Relaxed point defects in WB (I41/amd)

Each is one defect in a periodic cell, named by the atoms that it adds and removes. Nearby atoms may have rearranged, and its site needn't be the most stable one. Unless it was free, the lattice is the bulk crystal's, which may come from another functional.

P in place of one B atom (B35PW36), relaxed in r2SCAN:
72
Lattice="9.3879 0 0 0 9.3879 0 -4.694 -4.694 8.4454" pbc="T T T"
B 1.571 2.35 0.537
B 4.697 2.355 0.517
B 7.824 2.35 0.537
B 1.568 5.478 0.531
B 4.697 5.478 0.501
B 7.827 5.478 0.531
B 1.571 8.606 0.537
B 4.697 8.601 0.517
B 7.824 8.606 0.537
W 0.003 0.785 1.164
W 3.146 0.784 1.212
W 6.249 0.784 1.212
W 0.003 3.918 1.217
W 3.146 3.927 1.202
W 6.249 3.927 1.202
W 0.003 7.039 1.218
W 3.146 7.029 1.202
W 6.249 7.029 1.202
W -1.647 -0.834 3.003
W 1.654 -0.834 3.003
W 4.697 -0.792 3.01
W -1.647 2.403 3.003
W 1.654 2.403 3.003
W 4.697 2.361 3.011
W -1.572 5.478 3.012
W 1.579 5.478 3.012
W 4.697 5.478 2.997
P 0.003 0.785 3.58
B 3.164 0.784 3.705
B 6.231 0.784 3.705
B 0.004 3.925 3.69
B 3.153 3.936 3.715
B 6.242 3.936 3.715
B 0.004 7.031 3.691
B 3.153 7.02 3.715
B 6.242 7.02 3.715
B -1.565 -2.351 4.757
B 1.572 -2.351 4.757
B 4.697 -2.361 4.756
B -1.655 0.784 4.819
B 1.662 0.784 4.819
B 4.698 0.784 4.761
B -1.565 3.92 4.757
B 1.572 3.92 4.757
B 4.697 3.93 4.756
W 0.003 -0.791 5.435
W 3.154 -0.8 5.449
W 6.24 -0.8 5.449
W 0.003 2.36 5.435
W 3.154 2.368 5.45
W 6.24 2.368 5.45
W 0.004 5.478 5.44
W 3.138 5.478 5.449
W 6.257 5.478 5.449
W -1.563 -2.344 7.233
W 1.57 -2.344 7.233
W 4.697 -2.34 7.232
W -1.576 0.784 7.228
W 1.583 0.784 7.228
W 4.697 0.784 7.239
W -1.563 3.913 7.233
W 1.57 3.913 7.233
W 4.697 3.908 7.232
B -3.117 -3.91 7.913
B 0.003 -3.91 7.912
B 3.124 -3.91 7.913
B -3.127 -0.782 7.923
B 0.003 -0.776 7.9
B 3.134 -0.782 7.923
B 0.003 2.345 7.9
B -3.127 2.35 7.923
B 3.134 2.351 7.923

Ag in place of one W atom (AgB36W35), relaxed in r2SCAN:
72
Lattice="9.3879 0 0 0 9.3879 0 -4.694 -4.694 8.4454" pbc="T T T"
B 1.588 2.365 0.518
B 4.694 2.358 0.509
B 7.8 2.365 0.518
B 1.581 5.476 0.507
B 4.694 5.476 0.532
B 7.807 5.476 0.507
B 1.588 8.587 0.518
B 4.694 8.595 0.509
B 7.8 8.587 0.518
W 3.163 0.782 1.199
W 6.225 0.782 1.199
W 3.14 3.918 1.208
W 6.248 3.918 1.208
W 0 3.969 1.208
W 0 6.984 1.208
W 3.14 7.034 1.208
W 6.248 7.034 1.208
Ag 0 0.782 1.336
W -1.593 -0.81 3.025
W 1.593 -0.81 3.025
W 4.694 -0.8 3.012
W -1.593 2.374 3.025
W 1.593 2.374 3.025
W 4.694 2.364 3.012
W -1.58 5.476 3.013
W 1.58 5.476 3.013
W 4.694 5.476 3.029
B 3.129 0.782 3.684
B 6.259 0.782 3.684
B 0 3.913 3.68
B 3.127 3.907 3.704
B 6.261 3.907 3.704
B 0 7.04 3.68
B 3.127 7.045 3.704
B 6.261 7.045 3.704
B 0 0.782 3.759
B -1.562 -2.344 4.748
B 1.562 -2.344 4.748
B -1.567 0.782 4.729
B 1.567 0.782 4.729
B 4.694 0.782 4.734
B -1.562 3.908 4.748
B 1.562 3.908 4.748
B 4.694 -2.359 4.755
B 4.694 3.923 4.755
W 0 -0.8 5.445
W 3.141 -0.781 5.443
W 6.247 -0.781 5.443
W 3.141 2.345 5.443
W 6.247 2.345 5.443
W 0 2.364 5.445
W 0 5.476 5.435
W 3.103 5.476 5.452
W 6.285 5.476 5.452
W 4.694 -2.351 7.235
W -1.56 -2.325 7.213
W 1.56 -2.325 7.213
W -1.563 0.782 7.223
W 1.563 0.782 7.223
W 4.694 0.782 7.206
W -1.56 3.89 7.213
W 1.56 3.89 7.213
W 4.694 3.916 7.235
B -3.107 -3.912 7.921
B 0 -3.912 7.893
B 3.107 -3.912 7.921
B -3.133 -0.783 7.925
B 0 -0.776 7.915
B 3.133 -0.783 7.925
B -3.133 2.348 7.925
B 0 2.341 7.915
B 3.133 2.348 7.925

Ag in place of one B atom (AgB35W36), relaxed in r2SCAN:
72
Lattice="9.3879 0 0 0 9.3879 0 -4.694 -4.694 8.4454" pbc="T T T"
B 4.694 2.348 0.52
B 1.573 2.358 0.525
B 7.815 2.358 0.525
B 1.556 5.476 0.525
B 4.694 5.476 0.472
B 7.832 5.476 0.525
B 1.573 8.595 0.525
B 4.694 8.604 0.52
B 7.815 8.595 0.525
W 0 0.782 1.09
W 3.132 0.782 1.223
W 6.256 0.782 1.223
W 0 3.898 1.225
W 3.151 3.935 1.186
W 6.237 3.935 1.186
W 3.151 7.018 1.186
W 6.237 7.018 1.186
W 0 7.055 1.225
W 1.733 -0.917 2.957
W 7.655 -0.917 2.957
W 4.694 -0.794 3.016
W 4.694 2.359 3.016
W 1.733 2.482 2.957
W 7.655 2.482 2.957
W -1.577 5.476 3.007
W 1.577 5.476 3.007
W 4.694 5.476 2.978
Ag 0 0.782 3.602
B 3.135 0.782 3.702
B 6.252 0.782 3.702
B 0 3.898 3.664
B 3.165 3.948 3.725
B 6.222 3.948 3.725
B 3.165 7.004 3.725
B 6.222 7.004 3.725
B 0 7.055 3.664
B -1.575 -2.364 4.751
B 1.575 -2.364 4.751
B 4.694 -2.367 4.752
B 4.694 0.782 4.763
B -1.575 3.928 4.751
B 1.575 3.928 4.751
B 4.694 3.931 4.752
B -1.683 0.782 4.874
B 1.683 0.782 4.874
W 0 5.476 5.447
W 0 -0.903 5.519
W 3.147 -0.807 5.453
W 6.241 -0.807 5.453
W 3.147 2.371 5.453
W 6.241 2.371 5.453
W 0 2.467 5.519
W 3.14 5.476 5.455
W 6.248 5.476 5.455
W -1.568 -2.359 7.237
W 1.568 -2.359 7.237
W 4.694 -2.337 7.227
W -1.587 0.782 7.22
W 1.587 0.782 7.22
W 4.694 0.782 7.241
W -1.568 3.923 7.237
W 1.568 3.923 7.237
W 4.694 3.902 7.227
B -3.124 -3.912 7.914
B 0 -3.912 7.938
B 3.124 -3.912 7.914
B -3.132 -0.783 7.92
B 0 -0.778 7.9
B 3.132 -0.783 7.92
B -3.132 2.347 7.92
B 0 2.342 7.9
B 3.132 2.347 7.92

Ni in place of one W atom (B36NiW35), relaxed in r2SCAN:
72
Lattice="9.3879 0 0 0 9.3879 0 -4.694 -4.694 8.4454" pbc="T T T"
B 4.694 2.354 0.517
B 1.581 5.476 0.512
B 4.694 5.476 0.539
B 7.807 5.476 0.512
B 4.694 8.598 0.517
B 1.533 2.325 0.561
B 7.855 2.325 0.561
B 1.533 8.627 0.561
B 7.855 8.627 0.561
Ni 0 0.782 1.051
W 3.151 0.782 1.213
W 6.237 0.782 1.213
W 3.132 3.911 1.211
W 6.256 3.911 1.211
W 0 3.96 1.212
W 0 6.993 1.212
W 3.132 7.042 1.211
W 6.256 7.042 1.211
W -1.549 -0.773 3
W 1.549 -0.773 3
W 4.694 -0.79 3.012
W -1.549 2.337 3
W 1.549 2.337 3
W 4.694 2.355 3.012
W -1.573 5.476 3.017
W 1.573 5.476 3.017
W 4.694 5.476 3.022
B 0 0.782 3.703
B 3.122 0.782 3.687
B 6.266 0.782 3.687
B 0 3.911 3.689
B 3.115 3.897 3.693
B 6.273 3.897 3.693
B 0 7.042 3.689
B 3.115 7.056 3.693
B 6.273 7.056 3.693
B 4.694 -2.352 4.746
B -1.56 -2.338 4.742
B 1.56 -2.338 4.742
B -1.559 0.782 4.74
B 1.559 0.782 4.74
B 4.694 0.782 4.74
B -1.56 3.903 4.742
B 1.56 3.903 4.742
B 4.694 3.917 4.746
W 3.135 -0.784 5.439
W 6.253 -0.784 5.439
W 3.135 2.349 5.439
W 6.253 2.349 5.439
W 0 5.476 5.445
W 0 -0.795 5.452
W 0 2.36 5.452
W 3.114 5.476 5.452
W 6.274 5.476 5.452
W -1.575 -2.342 7.228
W 1.575 -2.342 7.228
W 4.694 -2.343 7.231
W -1.562 0.782 7.228
W 1.562 0.782 7.228
W 4.694 0.782 7.215
W -1.575 3.906 7.228
W 1.575 3.906 7.228
W 4.694 3.908 7.231
B 0 -3.912 7.906
B -3.133 -0.789 7.932
B 0 -0.784 7.917
B 3.133 -0.789 7.932
B 0 2.349 7.917
B -3.133 2.354 7.932
B 3.133 2.354 7.932
B -3.151 -3.912 7.973
B 3.151 -3.912 7.973

Ni in place of one B atom (B35NiW36), relaxed in r2SCAN:
72
Lattice="9.3879 0 0 0 9.3879 0 -4.694 -4.694 8.4454" pbc="T T T"
B 4.694 2.347 0.524
B 1.568 2.352 0.527
B 7.82 2.352 0.527
B 1.561 5.476 0.528
B 4.694 5.476 0.493
B 7.827 5.476 0.528
B 1.568 8.601 0.527
B 4.694 8.606 0.524
B 7.82 8.601 0.527
W 0 0.782 1.185
W 3.129 0.782 1.219
W 6.259 0.782 1.219
W 0 3.903 1.225
W 3.141 3.924 1.198
W 6.246 3.924 1.198
W 0 7.05 1.225
W 3.141 7.028 1.198
W 6.246 7.028 1.198
W -1.646 -0.848 2.979
W 1.646 -0.848 2.979
W 4.694 -0.789 3.01
W -1.646 2.413 2.979
W 1.646 2.413 2.979
W 4.694 2.353 3.01
W -1.571 5.476 3.007
W 1.571 5.476 3.007
W 4.694 5.476 2.991
Ni 0 0.782 3.656
B 3.131 0.782 3.699
B 6.257 0.782 3.699
B 0 3.904 3.679
B 3.146 3.926 3.707
B 6.242 3.926 3.707
B 0 7.049 3.679
B 3.146 7.027 3.707
B 6.242 7.027 3.707
B 4.694 -2.352 4.749
B 4.694 0.782 4.75
B 4.694 3.917 4.749
B -1.572 -2.356 4.751
B 1.572 -2.356 4.751
B -1.608 0.782 4.791
B 1.608 0.782 4.791
B -1.572 3.921 4.751
B 1.572 3.921 4.751
W 3.136 -0.789 5.447
W 6.252 -0.789 5.447
W 3.136 2.354 5.447
W 6.252 2.354 5.447
W 0 5.476 5.446
W 3.138 5.476 5.445
W 6.25 5.476 5.445
W 0 -0.854 5.483
W 0 2.419 5.483
W -1.567 -2.352 7.234
W 1.567 -2.352 7.234
W 4.694 -2.342 7.235
W -1.577 0.782 7.217
W 1.577 0.782 7.217
W 4.694 0.782 7.237
W -1.567 3.917 7.234
W 1.567 3.917 7.234
W 4.694 3.907 7.235
B -3.133 -3.912 7.926
B 0 -3.912 7.929
B 3.133 -3.912 7.926
B -3.131 -0.782 7.922
B 0 -0.782 7.91
B 3.131 -0.782 7.922
B -3.131 2.346 7.922
B 0 2.347 7.91
B 3.131 2.346 7.922

Zr in place of one W atom (B36W35Zr), relaxed in r2SCAN:
72
Lattice="9.3879 0 0 0 9.3879 0 -4.694 -4.694 8.4454" pbc="T T T"
B 1.591 2.368 0.504
B 4.694 2.352 0.524
B 7.797 2.368 0.504
B 1.57 5.476 0.522
B 4.694 5.476 0.534
B 7.818 5.476 0.522
B 1.591 8.585 0.504
B 4.694 8.601 0.524
B 7.797 8.585 0.504
W 3.144 0.782 1.201
W 6.244 0.782 1.201
W 0 3.939 1.209
W 3.134 3.915 1.22
W 6.254 3.915 1.22
W 0 7.013 1.209
W 3.134 7.037 1.22
W 6.254 7.037 1.22
Zr 0 0.782 1.262
W -1.575 -0.794 3.023
W 1.575 -0.794 3.023
W 4.694 -0.789 3.005
W -1.575 2.359 3.023
W 1.575 2.359 3.023
W 4.694 2.354 3.005
W -1.573 5.476 3.007
W 1.573 5.476 3.007
W 4.694 5.476 3.023
B 0 0.782 3.747
B 3.128 0.782 3.69
B 6.26 0.782 3.69
B 0 3.912 3.692
B 3.132 3.912 3.701
B 6.255 3.912 3.701
B 0 7.041 3.692
B 3.132 7.041 3.701
B 6.255 7.041 3.701
B 4.694 0.782 4.738
B -1.565 -2.349 4.754
B 1.565 -2.349 4.754
B 4.694 -2.347 4.755
B -1.572 0.782 4.751
B 1.572 0.782 4.751
B -1.565 3.913 4.754
B 1.565 3.913 4.754
B 4.694 3.912 4.755
W 0 -0.791 5.443
W 3.138 -0.776 5.441
W 6.25 -0.776 5.441
W 3.138 2.341 5.441
W 6.25 2.341 5.441
W 0 2.356 5.443
W 0 5.476 5.429
W 3.121 5.476 5.444
W 6.267 5.476 5.444
W -1.552 -2.333 7.218
W 1.552 -2.333 7.218
W 4.694 -2.345 7.23
W -1.563 0.782 7.234
W 1.563 0.782 7.234
W 4.694 0.782 7.218
W -1.552 3.898 7.218
W 1.552 3.898 7.218
W 4.694 3.91 7.23
B -3.102 -3.912 7.901
B 0 -3.912 7.902
B 3.102 -3.912 7.901
B -3.128 -0.781 7.918
B 0 -0.776 7.923
B 3.128 -0.781 7.918
B -3.128 2.346 7.918
B 0 2.341 7.923
B 3.128 2.346 7.918

Zr in place of one B atom (B35W36Zr), relaxed in r2SCAN:
72
Lattice="9.3879 0 0 0 9.3879 0 -4.694 -4.694 8.4454" pbc="T T T"
B 1.586 2.344 0.5
B 4.697 2.345 0.51
B 7.807 2.345 0.498
B 4.698 5.489 0.49
B 1.605 8.562 0.513
B 4.697 8.6 0.525
B 7.789 8.561 0.512
B 1.548 5.457 0.558
B 7.848 5.457 0.559
W 0.001 0.677 0.933
W 3.136 0.78 1.223
W 6.258 0.78 1.223
W 3.17 3.946 1.167
W 6.225 3.946 1.167
W 3.154 7.01 1.196
W 6.241 7.01 1.198
W 0.003 7.058 1.23
W 0.002 3.829 1.254
W 1.706 -0.895 3.011
W 7.691 -0.889 3.009
W 4.697 -0.777 3.016
W 4.697 2.353 3.033
W 1.893 2.541 3.005
W 7.504 2.533 3.005
W -1.561 5.471 3.03
W 1.569 5.472 3.032
W 4.698 5.496 2.993
Zr 0.009 1.03 3.309
B 3.162 0.778 3.725
B 6.229 0.777 3.723
B 0.004 3.805 3.651
B 3.158 7.014 3.72
B 6.238 7.016 3.718
B 0.003 7.052 3.686
B 3.208 3.998 3.769
B 6.189 3.996 3.767
B 4.698 -2.358 4.741
B -1.56 -2.349 4.768
B 1.566 -2.35 4.772
B 4.697 0.776 4.777
B -1.578 3.926 4.791
B 1.585 3.927 4.794
B 4.698 3.95 4.775
B -1.677 0.775 4.88
B 1.685 0.772 4.883
W 0.002 -0.788 5.447
W 0.003 5.465 5.439
W 3.158 -0.803 5.462
W 6.238 -0.802 5.461
W 0.002 2.368 5.502
W 3.175 2.365 5.482
W 6.22 2.364 5.482
W 3.147 5.495 5.467
W 6.25 5.495 5.465
W -1.546 -2.342 7.223
W 1.552 -2.342 7.223
W 4.698 -2.331 7.209
W -1.592 0.781 7.237
W 1.6 0.781 7.237
W -1.552 3.91 7.233
W 1.558 3.91 7.233
W 4.697 3.88 7.199
W 4.698 0.765 7.273
B -3.074 -3.91 7.866
B 0.003 -3.916 7.93
B 3.08 -3.911 7.865
B -3.132 -0.795 7.941
B 0.004 -0.768 7.879
B 3.138 -0.795 7.94
B -3.131 2.337 7.937
B 0.004 2.339 7.915
B 3.137 2.336 7.936
